Relaxed point defects in AgZr7Ga2 (P4/mmm)

Each is one defect in a periodic cell, named by the atoms that it adds and removes. Nearby atoms may have rearranged, and its site needn't be the most stable one. Unless it was free, the lattice is the bulk crystal's, which may come from another functional.

One Zr vacancy (Ag10Ga20Zr69), relaxed in PBEsol:
99
Lattice="8.5657 -4.2829 0 4.2829 8.5657 0 8.5657 -12.8486 21.4236" pbc="T T T"
Ag 6.415 -2.134 0.002
Ag 4.283 -0.001 0.019
Ag 8.557 0.02 0
Ag 2.15 2.133 0.003
Ag 6.404 2.146 0.012
Ag 10.706 2.142 0.002
Ag 4.278 4.261 0.01
Ag 8.57 4.305 0.009
Ag 6.445 6.419 0.013
Ag 4.292 8.546 0
Zr 8.564 -2.142 2.075
Zr 10.687 0.001 2.139
Zr 12.854 2.096 2.109
Zr 8.555 2.187 2.111
Zr 10.723 4.281 2.138
Zr 4.313 -2.133 2.165
Zr 2.134 -0.013 2.152
Zr 6.428 0.013 2.151
Zr 4.247 2.131 2.164
Zr 6.422 4.283 2.155
Ga 8.56 -4.336 4.174
Ga 4.281 -0.001 4.242
Ga 12.8 -0.032 4.225
Ga 8.567 0.052 4.175
Ga 8.61 4.314 4.226
Zr 10.577 -2.157 4.293
Zr 2.131 -2.149 4.271
Zr 6.55 -2.127 4.292
Zr 6.432 2.147 4.272
Zr 10.704 2.142 4.266
Zr 8.52 -6.493 6.421
Zr 10.603 -4.256 6.413
Zr 6.542 -4.205 6.413
Zr 12.832 -2.166 6.405
Zr 4.298 -2.117 6.407
Zr 10.587 -0.08 6.412
Zr 6.526 -0.03 6.415
Zr 14.988 -0.001 6.413
Zr 8.609 2.209 6.421
Zr 6.425 -6.424 8.542
Zr 10.7 -6.429 8.541
Ga 12.849 -4.284 8.517
Ga 4.33 -4.247 8.535
Zr 10.595 -2.16 8.504
Zr 6.54 -2.126 8.503
Zr 14.997 -2.138 8.541
Ga 12.801 -0.038 8.534
Ga 8.562 -4.324 8.579
Ga 8.569 0.04 8.578
Zr 12.854 -10.672 10.723
Zr 10.708 -8.566 10.687
Zr 8.561 -6.461 10.721
Zr 12.88 -6.421 10.678
Zr 6.44 -4.276 10.703
Zr 10.703 -4.289 10.694
Zr 14.996 -4.276 10.694
Zr 8.564 -2.141 10.749
Zr 12.82 -2.145 10.677
Zr 10.692 -0.008 10.703
Zr 10.715 -6.427 12.848
Ga 12.849 -4.282 12.848
Zr 14.984 -2.136 12.849
Ga 8.563 -8.572 12.858
Ga 12.853 -8.559 12.858
Zr 6.425 -6.424 12.865
Zr 14.99 -6.419 12.87
Ga 8.57 -4.291 12.866
Ga 17.129 -4.273 12.866
Zr 10.706 -2.146 12.868
Zr 12.846 -10.706 15.004
Zr 6.423 -8.563 15.011
Zr 10.709 -8.565 15.002
Zr 14.995 -8.567 15.012
Zr 8.571 -6.424 15.004
Zr 12.847 -6.428 15.001
Zr 17.133 -6.424 15.014
Zr 10.709 -4.285 15.005
Zr 14.989 -4.28 15.006
Zr 12.851 -2.138 15
Ga 12.849 -12.848 17.215
Zr 10.703 -10.706 17.173
Zr 14.991 -10.706 17.174
Ga 8.567 -8.563 17.218
Ga 12.849 -8.567 17.218
Ga 17.135 -8.565 17.218
Zr 10.711 -6.425 17.177
Zr 14.989 -6.425 17.173
Zr 19.279 -6.423 17.174
Ga 12.849 -4.284 17.217
Zr 10.709 -12.851 19.298
Zr 14.99 -12.845 19.299
Zr 8.569 -10.706 19.302
Zr 12.845 -10.711 19.297
Zr 17.131 -10.7 19.305
Zr 10.705 -8.566 19.304
Zr 14.991 -8.567 19.306
Zr 19.278 -8.564 19.303
Zr 12.854 -6.43 19.304
Zr 17.135 -6.42 19.295
